Relaxed point defects in InGa3O3N2 (P63/mmc)

Each is one defect in a periodic cell, named by the atoms that it adds and removes. Nearby atoms may have rearranged, and its site needn't be the most stable one. Unless it was free, the lattice is the bulk crystal's, which may come from another functional.

One interstitial N atom (Ga42In14N29O42, charge +3), loosely relaxed in r2SCAN:
127
Lattice="-6.5707 -5.6904 0 -8.2133 2.8452 0 -1.6427 2.8452 -22.2127" pbc="T T T"
O -13.135 1.892 -21.151
O -9.853 1.919 -21.155
O -11.484 -0.948 -21.144
O -8.205 -0.921 -21.137
O -6.557 1.894 -21.126
O -3.296 1.889 -21.148
O -8.182 4.73 -21.148
Ga -3.776 1.629 -19.374
Ga -8.228 -0.393 -19.338
Ga -7.751 4.441 -19.349
Ga -11.409 -0.916 -19.215
Ga -13.173 1.804 -19.228
Ga -6.561 1.873 -19.173
Ga -9.911 1.992 -19.23
N -8.631 -2.419 -18.984
N -9.65 5.18 -19.001
N -13.08 -0.035 -18.716
N -6.522 -0.005 -18.715
N -9.89 0.132 -18.717
N -11.57 2.806 -18.717
N -8.19 2.751 -18.716
N -4.967 2.881 -18.715
O -8.229 -1.09 -16.831
O -14.914 -0.879 -16.832
O -3.172 1.964 -16.812
O -11.491 -0.951 -16.712
O -4.934 -0.962 -16.698
O -9.867 1.924 -16.677
O -6.56 1.887 -16.694
Ga -13.164 -0.015 -16.624
Ga -9.849 0.005 -16.629
Ga -6.591 -0.036 -16.614
Ga -4.894 2.841 -16.603
Ga -11.508 2.875 -16.616
Ga -8.222 2.865 -16.623
Ga -8.221 -2.847 -16.191
N -13.156 -0.024 -14.614
N -9.837 -0.002 -14.616
N -6.602 -0.018 -14.61
N -3.304 0.021 -14.604
N -4.907 2.83 -14.601
N -8.209 2.874 -14.612
N -8.213 -2.847 -14.344
Ga -4.939 -0.956 -14.113
Ga -11.487 -0.95 -14.108
Ga -9.86 1.913 -14.122
Ga -6.572 1.897 -14.121
Ga -14.739 -0.97 -13.993
Ga -8.22 -0.897 -13.994
Ga -3.327 1.872 -13.991
O -4.931 -0.952 -12.182
O -11.495 -0.944 -12.18
O -9.857 1.903 -12.188
O -6.57 1.897 -12.188
O -14.766 -0.954 -12.111
O -8.215 -0.928 -12.112
O -3.301 1.891 -12.109
In -11.511 -2.838 -11.042
In -8.213 -2.843 -11.011
In -13.129 0.005 -11.039
In -9.864 0.012 -11.044
In -6.559 0.01 -11.045
In -3.287 -0.01 -11.046
In -8.211 2.833 -11.047
O -13.139 -1.898 -10
O -9.865 -1.887 -10
O -6.561 -1.889 -9.999
O -4.93 0.948 -10
O -1.642 0.937 -10.001
O -11.497 0.951 -9.998
O -8.212 0.954 -10.001
Ga -13.141 -1.897 -8.028
Ga -9.855 -1.895 -8.028
Ga -6.568 -1.895 -8.026
Ga -11.497 0.948 -8.014
Ga -4.927 0.949 -8.028
Ga -1.641 0.944 -8.028
Ga -8.211 0.95 -8.032
N -11.496 -2.842 -7.595
N -8.21 -2.844 -7.604
N -13.138 0.001 -7.596
N -9.849 0.004 -7.595
N -6.568 0.004 -7.594
N -3.284 0.004 -7.595
N -8.209 2.847 -7.595
Ga -11.496 -2.843 -5.557
Ga -8.208 -2.847 -5.56
Ga -4.924 -2.842 -5.554
Ga -9.849 0.004 -5.556
Ga -6.567 0.001 -5.557
Ga -3.281 0.003 -5.555
Ga -8.207 2.849 -5.556
O -13.137 -1.893 -5.516
O -9.85 -1.895 -5.521
O -6.567 -1.896 -5.525
O -4.924 0.95 -5.514
O -1.637 0.948 -5.523
O -11.494 0.951 -5.527
O -8.207 0.953 -5.509
N -11.495 -2.842 -3.484
N -8.208 -2.845 -3.486
N -4.922 -2.841 -3.482
N -9.853 0.004 -3.483
N -6.568 -0.001 -3.479
N -3.28 0.004 -3.481
N -8.209 2.851 -3.477
Ga -8.21 -4.741 -3.102
Ga -13.137 -1.895 -3.104
Ga -9.852 -1.897 -3.118
Ga -6.569 -1.9 -3.103
Ga -3.283 -1.895 -3.102
Ga -4.927 0.948 -3.108
Ga -8.211 0.951 -3.11
O -8.203 -4.742 -1.082
O -13.138 -1.895 -1.083
O -9.848 -1.898 -1.109
O -6.563 -1.912 -1.091
O -3.273 -1.887 -1.095
O -8.205 0.958 -1.089
O -4.933 0.953 -1.095
In -11.479 -2.837 -0.093
In -8.22 -2.837 -0.086
In -4.904 -2.836 -0.085
In -9.848 -0.011 -0.104
In -6.565 -0.019 -0.097
In -3.295 0.014 -0.093
In -8.205 2.849 -0.108

One interstitial N atom (Ga42In14N29O42, charge -1), loosely relaxed in r2SCAN:
127
Lattice="-6.5707 -5.6904 0 -8.2133 2.8452 0 -1.6427 2.8452 -22.2127" pbc="T T T"
In -8.26 -2.786 -21.775
O -11.488 -0.933 -21.158
O -8.23 -0.632 -21.201
O -3.513 1.78 -21.196
O -13.168 1.886 -21.164
O -6.576 1.922 -21.178
O -9.9 1.958 -21.152
O -8.102 4.677 -21.069
N -8.598 -2.537 -19.465
Ga -11.433 -0.943 -19.197
Ga -8.266 -0.711 -19.228
Ga -6.538 1.838 -19.225
Ga -13.135 1.858 -19.203
Ga -3.438 1.895 -19.238
Ga -9.885 1.992 -19.183
Ga -7.957 4.571 -19.135
N -13.036 -0.016 -18.688
N -6.532 -0.027 -18.73
N -9.907 0.124 -18.706
N -8.143 2.709 -18.69
N -11.548 2.875 -18.724
N -5.006 2.865 -18.684
N -16.105 -0.479 -18.46
O -8.222 -1.002 -16.797
Ga -6.568 -0.061 -16.673
Ga -9.829 0.003 -16.664
Ga -11.499 2.874 -16.676
Ga -8.128 -2.923 -16.617
O -11.445 -0.968 -16.583
O -4.907 -0.968 -16.624
Ga -13.074 -0.014 -16.641
O -6.543 1.829 -16.556
O -9.863 1.915 -16.598
O -3.304 1.917 -16.609
Ga -8.177 2.78 -16.647
Ga -4.935 2.832 -16.643
O -14.629 -1.047 -16.463
N -8.175 -2.866 -14.589
N -6.565 -0.056 -14.593
N -9.806 -0.024 -14.592
N -3.272 -0.006 -14.577
N -4.92 2.827 -14.556
N -13.083 -0.001 -14.543
N -8.198 2.791 -14.542
Ga -14.724 -0.985 -14.189
Ga -11.457 -0.964 -14.159
Ga -4.903 -0.959 -14.15
Ga -9.843 1.879 -14.157
Ga -6.554 1.854 -14.166
Ga -3.267 1.89 -14.167
Ga -8.188 -0.977 -14.118
O -14.773 -0.96 -12.179
O -11.47 -0.955 -12.17
O -8.202 -0.964 -12.162
O -4.924 -0.945 -12.166
O -9.856 1.879 -12.167
O -6.558 1.869 -12.167
O -3.266 1.894 -12.178
In -8.2 -2.862 -11.099
In -13.132 -0.011 -11.127
In -9.847 -0.007 -11.088
In -6.562 -0.007 -11.08
In -3.277 -0.004 -11.109
In -8.203 2.835 -11.112
In -4.919 2.837 -11.118
O -13.129 -1.901 -10.023
O -9.848 -1.908 -10.017
O -6.562 -1.908 -10.016
O -11.503 0.943 -10.019
O -8.211 0.941 -10.01
O -4.914 0.948 -10.014
O -1.639 0.939 -10.016
Ga -9.865 -1.895 -8.064
Ga -6.579 -1.89 -8.058
Ga -11.514 0.951 -8.068
Ga -4.931 0.953 -8.058
Ga -13.149 -1.893 -8.049
Ga -1.649 0.95 -8.047
Ga -8.225 0.957 -8.036
N -11.498 -2.84 -7.607
N -8.222 -2.831 -7.606
N -13.149 0.014 -7.604
N -9.877 0.003 -7.608
N -6.571 0.007 -7.612
N -3.295 -0.001 -7.605
N -8.22 2.857 -7.621
Ga -11.518 -2.831 -5.551
Ga -8.226 -2.843 -5.551
Ga -4.944 -2.844 -5.552
O -13.155 -1.89 -5.607
Ga -9.858 0.015 -5.552
Ga -6.587 0.02 -5.554
Ga -3.289 0.015 -5.551
O -8.226 0.966 -5.62
O -1.65 0.958 -5.599
O -9.869 -1.885 -5.523
O -6.586 -1.881 -5.538
O -11.511 0.958 -5.509
O -4.935 0.961 -5.545
Ga -8.224 2.859 -5.542
N -4.957 -2.852 -3.505
N -11.537 -2.817 -3.499
N -8.232 -2.848 -3.501
N -9.846 0.028 -3.498
N -6.601 0.036 -3.514
N -3.289 0.03 -3.497
N -8.23 2.861 -3.514
Ga -9.878 -1.883 -3.091
Ga -6.597 -1.871 -3.088
Ga -3.308 -1.889 -3.107
Ga -4.949 0.968 -3.069
Ga -8.211 -4.738 -2.987
Ga -13.183 -1.895 -2.978
Ga -8.225 0.989 -2.975
O -3.331 -1.895 -1.168
O -6.603 -1.815 -1.156
O -9.894 -1.885 -1.127
O -4.949 0.978 -1.118
O -8.182 -4.739 -1.038
O -13.214 -1.922 -1.025
O -8.225 1.039 -1.03
In -8.245 -2.787 -0.074
In -4.937 -2.808 -0.091
In -9.889 0.006 -0.083
In -3.316 0.025 -0.085
In -11.524 -2.836 -0.016
In -6.599 0.026 -0.024

One interstitial N atom (Ga42In14N29O42, charge -3), loosely relaxed in r2SCAN:
127
Lattice="-6.5707 -5.6904 0 -8.2133 2.8452 0 -1.6427 2.8452 -22.2127" pbc="T T T"
In -6.494 -0.013 -21.852
In -1.621 2.797 -21.827
O -11.43 -0.987 -21.242
O -8.31 -0.878 -21.214
O -12.881 1.734 -21.228
O -3.466 1.75 -21.212
O -9.818 1.893 -21.24
O -6.538 2.085 -21.237
O -8.002 4.621 -21.217
N -8.18 -2.977 -19.503
N -6.408 0.014 -19.526
Ga -11.446 -0.996 -19.323
Ga -13.029 1.854 -19.266
Ga -9.781 1.866 -19.321
Ga -6.505 1.884 -19.251
Ga -3.261 1.84 -19.222
Ga -8.16 4.662 -19.209
Ga -7.962 -1.084 -19.091
N -13.06 -0.053 -18.796
N -9.762 -0.067 -18.844
N -8.17 2.745 -18.757
N -11.397 2.791 -18.727
N -4.885 2.847 -18.722
N -6.993 -1.627 -17.394
Ga -10.051 0.033 -16.98
Ga -13.439 0.173 -16.812
O -6.535 1.71 -16.794
O -3.134 2.033 -16.81
Ga -8.173 2.706 -16.668
Ga -4.913 2.866 -16.688
Ga -11.398 2.954 -16.66
O -8.298 4.528 -16.706
O -11.607 -0.869 -16.506
O -4.771 -0.782 -16.525
O -9.876 1.828 -16.47
Ga -8.139 -2.671 -16.362
Ga -6.659 -0.131 -16.358
O -8.784 -0.691 -15.963
N -13.254 0.05 -14.622
N -8.17 2.816 -14.553
N -4.938 2.841 -14.639
N -3.256 0.093 -14.531
N -8.214 -2.839 -14.422
N -6.592 0.008 -14.421
Ga -11.601 -0.903 -14.228
Ga -4.893 -0.918 -14.164
Ga -14.785 -0.971 -14.081
Ga -8.333 -0.881 -14.063
Ga -6.553 1.908 -14.06
Ga -3.304 1.939 -14.057
Ga -9.857 1.955 -14.101
N -10.005 0.073 -13.753
O -11.758 -1.079 -12.164
O -8.119 -1.012 -12.09
O -14.812 -0.947 -12.108
O -4.911 -0.928 -12.143
O -6.577 1.901 -12.114
O -3.343 1.95 -12.113
O -9.844 2.155 -12.105
In -9.94 0.029 -11.495
In -13.176 0.017 -11.067
In -6.581 0.002 -11.075
In -3.304 0.033 -11.06
In -11.539 -2.823 -11.013
In -8.236 -2.835 -11.042
In -8.218 2.869 -10.999
O -11.463 0.929 -10.06
O -6.56 -1.888 -9.957
O -9.887 -1.818 -10.044
O -8.269 0.927 -10.045
O -4.948 0.952 -9.974
O -13.181 -1.891 -9.924
O -1.685 1.005 -9.936
Ga -9.857 -1.874 -8.115
Ga -11.486 0.933 -8.115
Ga -8.237 0.94 -8.115
Ga -13.152 -1.9 -7.987
Ga -6.567 -1.888 -8.019
Ga -4.933 0.948 -8.036
Ga -1.656 0.957 -8.005
N -11.472 -2.842 -7.605
N -8.229 -2.82 -7.598
N -13.126 0.016 -7.608
N -9.859 -0.001 -7.593
N -6.584 0.022 -7.604
N -3.298 -0.019 -7.608
N -8.231 2.826 -7.609
O -13.143 -1.902 -5.67
Ga -4.919 -2.851 -5.553
Ga -11.498 -2.834 -5.556
Ga -8.204 -2.846 -5.557
O -6.56 -1.893 -5.609
Ga -9.849 0.005 -5.561
Ga -6.578 0.004 -5.56
Ga -3.278 -0.02 -5.562
O -1.64 0.944 -5.62
O -4.921 0.95 -5.552
O -9.848 -1.892 -5.499
O -11.49 0.936 -5.544
O -8.214 0.947 -5.549
Ga -8.207 2.837 -5.549
N -8.183 -2.871 -3.535
N -4.93 -2.874 -3.544
N -11.524 -2.825 -3.528
N -9.841 0.013 -3.503
N -6.569 -0.011 -3.529
N -3.262 -0.015 -3.536
N -8.184 2.855 -3.536
Ga -9.839 -1.907 -3.131
Ga -4.916 0.948 -3.13
Ga -8.187 -4.769 -3.036
Ga -6.547 -1.913 -3.04
Ga -3.3 -1.926 -3.049
Ga -8.201 0.965 -3.042
Ga -13.154 -1.889 -2.926
O -9.786 -1.943 -1.209
O -4.873 0.947 -1.23
O -8.154 -4.816 -1.129
O -3.346 -1.984 -1.129
O -6.505 -1.902 -1.137
O -8.187 1.006 -1.101
O -13.15 -1.89 -1.012
In -11.45 -2.888 -0.122
In -8.165 -2.868 -0.126
In -9.822 -0.031 -0.149
In -6.532 -0.013 -0.131
In -3.257 -0.027 -0.147

One interstitial N atom (Ga42In14N29O42, charge +2, atomic moments summing to 0.8 μB), loosely relaxed in r2SCAN:
127
Lattice="-6.5707 -5.6904 0 -8.2133 2.8452 0 -1.6427 2.8452 -22.2127" pbc="T T T"
O -13.141 1.884 -21.152
O -8.152 4.719 -21.158
O -11.476 -0.948 -21.138
O -8.199 -0.901 -21.148
O -9.852 1.924 -21.146
O -6.562 1.891 -21.142
O -3.318 1.883 -21.137
Ga -8.225 -0.535 -19.267
Ga -3.646 1.728 -19.267
Ga -7.828 4.503 -19.286
Ga -11.423 -0.925 -19.198
Ga -13.165 1.827 -19.222
Ga -6.567 1.865 -19.199
Ga -9.901 1.984 -19.209
N -9.663 5.107 -19.055
N -8.67 -2.443 -19.049
N -13.07 -0.022 -18.707
N -6.522 0 -18.709
N -9.888 0.121 -18.708
N -11.574 2.809 -18.712
N -8.18 2.75 -18.707
N -5.011 2.876 -18.703
O -8.228 -1.08 -16.814
O -14.903 -0.883 -16.812
O -3.186 1.966 -16.818
O -11.494 -0.948 -16.659
O -4.936 -0.958 -16.646
Ga -13.163 -0.009 -16.636
Ga -9.852 0.004 -16.64
Ga -6.59 -0.033 -16.628
O -9.868 1.921 -16.64
O -6.571 1.88 -16.62
Ga -4.914 2.844 -16.626
Ga -11.509 2.872 -16.638
Ga -8.222 2.861 -16.637
Ga -8.223 -2.848 -16.225
N -13.159 -0.023 -14.609
N -9.835 -0.001 -14.611
N -6.607 -0.023 -14.602
N -3.303 0.027 -14.607
N -4.904 2.829 -14.603
N -8.214 2.88 -14.607
N -8.218 -2.847 -14.369
Ga -6.574 1.896 -14.15
Ga -11.489 -0.951 -14.135
Ga -4.939 -0.954 -14.137
Ga -9.86 1.916 -14.144
Ga -14.745 -0.965 -14.011
Ga -8.222 -0.902 -14.01
Ga -3.326 1.875 -14.007
O -4.929 -0.95 -12.189
O -11.495 -0.945 -12.189
O -9.858 1.904 -12.192
O -6.571 1.898 -12.195
O -14.772 -0.951 -12.119
O -8.216 -0.934 -12.119
O -3.297 1.893 -12.117
In -11.513 -2.837 -11.063
In -13.129 0.006 -11.06
In -9.865 0.012 -11.064
In -6.559 0.011 -11.066
In -3.287 -0.01 -11.062
In -8.212 2.833 -11.065
In -8.213 -2.843 -11.018
O -13.139 -1.896 -10.009
O -9.868 -1.887 -10.007
O -6.558 -1.887 -10.007
O -4.93 0.949 -10.009
O -1.642 0.937 -10.007
O -11.497 0.95 -10.006
O -8.212 0.953 -10.01
Ga -13.14 -1.897 -8.037
Ga -9.856 -1.894 -8.037
Ga -6.566 -1.893 -8.033
Ga -11.497 0.948 -8.024
Ga -4.926 0.95 -8.038
Ga -1.641 0.945 -8.034
Ga -8.209 0.951 -8.039
N -11.495 -2.841 -7.601
N -8.21 -2.841 -7.612
N -13.137 0.002 -7.602
N -9.849 0.005 -7.602
N -6.566 0.006 -7.6
N -3.284 0.004 -7.602
N -8.208 2.847 -7.602
Ga -11.494 -2.841 -5.556
Ga -8.208 -2.846 -5.558
Ga -4.923 -2.842 -5.553
Ga -9.847 0.005 -5.556
Ga -6.567 0.004 -5.555
Ga -3.278 0.004 -5.554
Ga -8.206 2.849 -5.555
O -13.136 -1.893 -5.533
O -9.849 -1.894 -5.535
O -6.567 -1.894 -5.54
O -11.492 0.951 -5.541
O -8.207 0.954 -5.53
O -4.923 0.951 -5.528
O -1.636 0.951 -5.547
N -11.493 -2.84 -3.488
N -8.207 -2.846 -3.492
N -4.922 -2.841 -3.488
N -9.849 0.005 -3.49
N -6.568 0.003 -3.486
N -3.275 0.004 -3.49
N -8.208 2.852 -3.489
Ga -8.207 -4.741 -3.076
Ga -13.138 -1.896 -3.083
Ga -9.849 -1.896 -3.096
Ga -6.569 -1.897 -3.088
Ga -3.279 -1.895 -3.087
Ga -4.923 0.948 -3.095
Ga -8.21 0.954 -3.082
O -8.196 -4.743 -1.077
O -13.142 -1.902 -1.083
O -9.843 -1.893 -1.101
O -6.567 -1.899 -1.097
O -3.274 -1.893 -1.097
O -4.916 0.947 -1.102
O -8.209 0.966 -1.08
In -11.475 -2.843 -0.077
In -8.212 -2.833 -0.056
In -4.909 -2.839 -0.073
In -9.852 -0.004 -0.062
In -6.561 -0.011 -0.077
In -3.287 0.009 -0.063
In -14.774 -2.842 -0.044

One interstitial N atom (Ga42In14N29O42, charge -2, atomic moments summing to 0.8 μB), loosely relaxed in r2SCAN:
127
Lattice="-6.5707 -5.6904 0 -8.2133 2.8452 0 -1.6427 2.8452 -22.2127" pbc="T T T"
In -8.191 -2.881 -21.877
In -6.497 -0.005 -21.889
O -11.458 -0.973 -21.251
O -9.815 1.915 -21.256
O -8.316 -0.865 -21.249
O -12.898 1.754 -21.231
O -3.454 1.775 -21.227
O -6.54 2.082 -21.239
O -8.011 4.628 -21.23
N -8.18 -2.935 -19.489
N -6.436 0.017 -19.493
Ga -11.498 -0.975 -19.336
Ga -13.042 1.873 -19.273
Ga -9.79 1.905 -19.34
Ga -6.503 1.9 -19.273
Ga -3.26 1.861 -19.261
Ga -8.171 4.685 -19.259
Ga -8.07 -1.013 -19.196
N -9.821 -0.023 -18.901
N -13.117 -0.023 -18.763
N -11.408 2.814 -18.747
N -8.167 2.777 -18.743
N -4.877 2.861 -18.724
N -7.424 -1.329 -17.349
Ga -10.001 0.014 -17.028
O -6.507 1.769 -16.759
O -3.137 1.957 -16.774
O -14.837 -1.048 -16.728
O -4.833 -0.885 -16.711
Ga -13.247 0.032 -16.723
Ga -8.171 2.761 -16.683
Ga -11.416 2.885 -16.69
Ga -4.869 2.864 -16.687
O -11.588 -0.884 -16.565
O -9.847 1.804 -16.51
Ga -6.505 -0.067 -16.369
Ga -8.151 -2.754 -16.334
O -9.04 -0.981 -15.886
N -13.196 0.022 -14.601
N -3.293 0.034 -14.583
N -8.17 2.818 -14.588
N -4.915 2.841 -14.629
N -8.173 -2.903 -14.388
N -6.584 -0.013 -14.449
Ga -4.9 -0.958 -14.062
Ga -11.548 -0.931 -14.13
Ga -8.306 -0.927 -14.056
Ga -6.547 1.907 -14.065
Ga -3.294 1.898 -14.059
Ga -9.856 1.953 -14.076
Ga -14.745 -0.99 -14.029
N -9.956 0.071 -13.738
O -11.732 -1.075 -12.136
O -14.767 -0.956 -12.084
O -8.088 -1.021 -12.09
O -4.9 -0.943 -12.118
O -6.573 1.892 -12.121
O -3.334 1.918 -12.114
O -9.845 2.17 -12.11
In -9.905 0.029 -11.461
In -11.521 -2.841 -11.004
In -8.221 -2.841 -11.043
In -13.152 0.003 -10.999
In -6.576 -0.001 -11.04
In -3.289 0.028 -11.008
In -8.211 2.86 -10.984
O -9.872 -1.828 -10.044
O -11.44 0.926 -10.042
O -8.271 0.925 -10.038
O -4.945 0.946 -9.958
O -13.163 -1.912 -9.921
O -6.553 -1.894 -9.947
O -1.664 1.006 -9.931
Ga -9.854 -1.874 -8.101
Ga -11.477 0.934 -8.08
Ga -8.235 0.939 -8.09
Ga -13.145 -1.903 -7.987
Ga -6.566 -1.889 -8.005
Ga -4.929 0.949 -8.004
Ga -1.649 0.96 -7.998
N -11.474 -2.838 -7.604
N -8.224 -2.823 -7.592
N -13.126 0.01 -7.613
N -9.852 -0.003 -7.591
N -6.582 0.018 -7.603
N -3.289 -0.014 -7.608
N -8.223 2.832 -7.607
Ga -4.916 -2.853 -5.554
Ga -11.496 -2.83 -5.555
Ga -8.206 -2.843 -5.555
O -13.14 -1.9 -5.643
O -6.556 -1.893 -5.601
Ga -9.849 0.007 -5.556
Ga -6.578 0.004 -5.555
Ga -3.274 -0.018 -5.556
O -11.491 0.937 -5.57
O -8.214 0.949 -5.556
O -1.638 0.945 -5.602
O -4.919 0.951 -5.57
Ga -8.204 2.84 -5.551
O -9.85 -1.888 -5.522
N -8.187 -2.861 -3.534
N -4.926 -2.868 -3.546
N -11.515 -2.826 -3.525
N -9.845 0.014 -3.503
N -6.569 -0.004 -3.528
N -3.267 -0.015 -3.533
N -8.188 2.855 -3.538
Ga -9.84 -1.902 -3.128
Ga -6.545 -1.909 -3.051
Ga -3.303 -1.923 -3.051
Ga -8.203 0.971 -3.052
Ga -4.916 0.951 -3.13
Ga -8.188 -4.765 -3.048
Ga -13.156 -1.887 -2.955
O -9.797 -1.925 -1.209
O -4.878 0.956 -1.23
O -8.162 -4.802 -1.136
O -3.346 -1.972 -1.13
O -6.506 -1.898 -1.144
O -8.189 1.018 -1.111
O -13.155 -1.881 -1.027
In -9.824 -0.016 -0.159
In -6.53 -0.007 -0.159
In -3.263 -0.015 -0.16
In -11.458 -2.871 -0.144
In -8.18 -2.855 -0.142

One interstitial Ga atom (Ga43In14N28O42, charge +3), relaxed in r2SCAN:
127
Lattice="-6.5707 -5.6904 0 -8.2133 2.8452 0 -1.6427 2.8452 -22.2127" pbc="T T T"
In -13.136 0.01 -22.202
In -9.862 0.004 -22.201
In -6.55 0.008 -22.208
In -11.492 2.841 -22.201
In -8.217 2.83 -22.207
In -4.938 2.864 -22.208
O -8.207 -1.006 -21.129
O -11.501 -0.946 -21.103
O -13.138 1.905 -21.104
O -9.848 1.898 -21.104
O -6.567 1.901 -21.112
O -3.216 1.944 -21.147
O -8.273 4.778 -21.134
Ga -8.208 -2.834 -20.747
Ga -11.483 -0.939 -19.139
Ga -13.137 1.89 -19.14
Ga -9.857 1.911 -19.141
Ga -6.563 1.9 -19.147
N -8.209 -2.841 -18.894
Ga -8.204 -0.843 -18.91
Ga -3.363 1.859 -18.907
Ga -8.126 4.694 -18.912
N -13.107 0.009 -18.663
N -9.874 0.03 -18.663
N -6.533 0.024 -18.66
N -11.504 2.819 -18.666
N -8.204 2.809 -18.661
N -4.958 2.865 -18.662
O -8.209 -1.018 -16.77
O -14.847 -0.907 -16.768
O -3.217 1.942 -16.77
O -11.502 -0.942 -16.609
O -4.917 -0.939 -16.607
Ga -13.132 0.018 -16.589
Ga -9.869 0.002 -16.587
Ga -6.552 0.006 -16.586
O -9.85 1.896 -16.601
O -6.568 1.902 -16.589
Ga -11.485 2.84 -16.588
Ga -8.215 2.837 -16.584
Ga -4.934 2.862 -16.586
Ga -8.21 -2.839 -16.348
N -13.152 -0.009 -14.577
N -9.834 -0.006 -14.576
N -6.592 -0.012 -14.575
N -3.285 0.026 -14.575
N -4.899 2.834 -14.575
N -8.209 2.878 -14.57
N -8.211 -2.84 -14.451
Ga -11.489 -0.949 -14.119
Ga -4.928 -0.943 -14.124
Ga -9.852 1.908 -14.126
Ga -6.563 1.902 -14.133
Ga -14.757 -0.948 -14.033
Ga -8.211 -0.918 -14.027
Ga -3.298 1.891 -14.024
O -11.498 -0.947 -12.177
O -4.926 -0.945 -12.179
O -9.865 1.894 -12.184
O -6.558 1.894 -12.187
O -14.782 -0.932 -12.134
O -8.211 -0.944 -12.127
O -3.282 1.9 -12.125
In -11.499 -2.842 -11.081
In -13.132 0.014 -11.083
In -9.869 0.002 -11.084
In -6.554 0.005 -11.082
In -3.291 -0.009 -11.082
In -8.211 2.836 -11.131
In -8.212 -2.832 -11.038
O -13.146 -1.897 -10.052
O -8.212 0.955 -10.053
O -9.865 -1.888 -10.003
O -6.558 -1.888 -10.004
O -11.498 0.95 -10.008
O -1.637 0.935 -10.049
O -4.927 0.951 -10.008
Ga -13.132 -1.888 -8.138
Ga -8.211 0.93 -8.138
Ga -1.659 0.948 -8.134
Ga -4.935 0.957 -8.051
Ga -9.859 -1.896 -8.042
Ga -6.571 -1.903 -8.047
Ga -11.494 0.948 -8.047
N -8.213 2.845 -7.706
N -8.214 -2.874 -7.63
N -11.525 -2.826 -7.619
N -13.137 -0.021 -7.619
N -9.83 0.018 -7.621
N -6.59 0.011 -7.62
N -3.271 0.015 -7.62
Ga -8.212 2.845 -5.787
Ga -11.488 -2.855 -5.597
Ga -8.207 -2.831 -5.604
Ga -4.935 -2.832 -5.593
O -9.853 -1.896 -5.633
O -6.571 -1.892 -5.62
Ga -9.871 -0.002 -5.599
Ga -6.555 0 -5.596
Ga -3.293 -0.011 -5.596
O -11.503 0.947 -5.612
O -4.923 0.947 -5.612
O -13.195 -1.927 -5.427
O -1.588 0.919 -5.431
O -8.213 1.011 -5.429
N -11.455 -2.867 -3.543
N -8.215 -2.793 -3.547
N -4.916 -2.804 -3.535
N -9.901 -0.022 -3.545
N -6.544 -0.03 -3.538
N -3.325 -0.004 -3.538
Ga -8.299 -4.686 -3.261
Ga -13.052 -1.852 -3.259
Ga -8.221 0.845 -3.263
N -8.213 2.847 -3.297
Ga -6.563 -1.908 -3.055
Ga -3.285 -1.88 -3.056
Ga -4.944 0.943 -3.057
Ga -9.858 -1.896 -3.045
O -8.356 -4.653 -1.158
O -13.002 -1.814 -1.153
O -8.213 0.777 -1.161
In -8.217 2.84 -1.184
O -9.856 -1.895 -1.075
O -6.56 -1.934 -1.068
O -3.253 -1.867 -1.067
O -4.966 0.963 -1.069
